Relaxed surfaces of RhPd2Te2 (Ibam)

Miller indices refer to the conventional cell with roughly a = 6.3 Å, b = 11.2 Å, c = 5.4 Å. A slab's termination, or an adsorbate's site, needn't be the most stable one. Unless it was free, the lattice is the bulk crystal's, which may come from another functional.

A (010) slab (12 Pd, 6 Rh and 12 Te atoms), relaxed in r2SCAN+rVV10:
30
Lattice="5.5049 0 0 0 6.3911 0 0 0 28.4412" pbc="T T F"
Te 0 1.497 7.112
Te 2.752 4.894 7.112
Pd 2.752 2.389 7.731
Pd 0 4.002 7.731
Rh 1.376 0 8.743
Rh 4.129 0 8.743
Pd 0 2.263 9.973
Pd 2.752 4.128 9.973
Te 2.752 1.482 10.361
Te 0 4.909 10.361
Te 0 1.701 12.625
Te 2.752 4.69 12.625
Pd 2.752 0.881 13.037
Pd 0 5.51 13.037
Rh 1.376 3.196 14.221
Rh 4.129 3.196 14.221
Pd 0 0.881 15.404
Pd 2.752 5.51 15.404
Te 2.752 1.701 15.816
Te 0 4.69 15.816
Te 0 1.482 18.08
Te 2.752 4.909 18.08
Pd 2.752 2.263 18.468
Pd 0 4.128 18.468
Rh 1.376 0 19.698
Rh 4.129 0 19.698
Pd 0 2.389 20.711
Pd 2.752 4.002 20.711
Te 2.752 1.497 21.33
Te 0 4.894 21.33
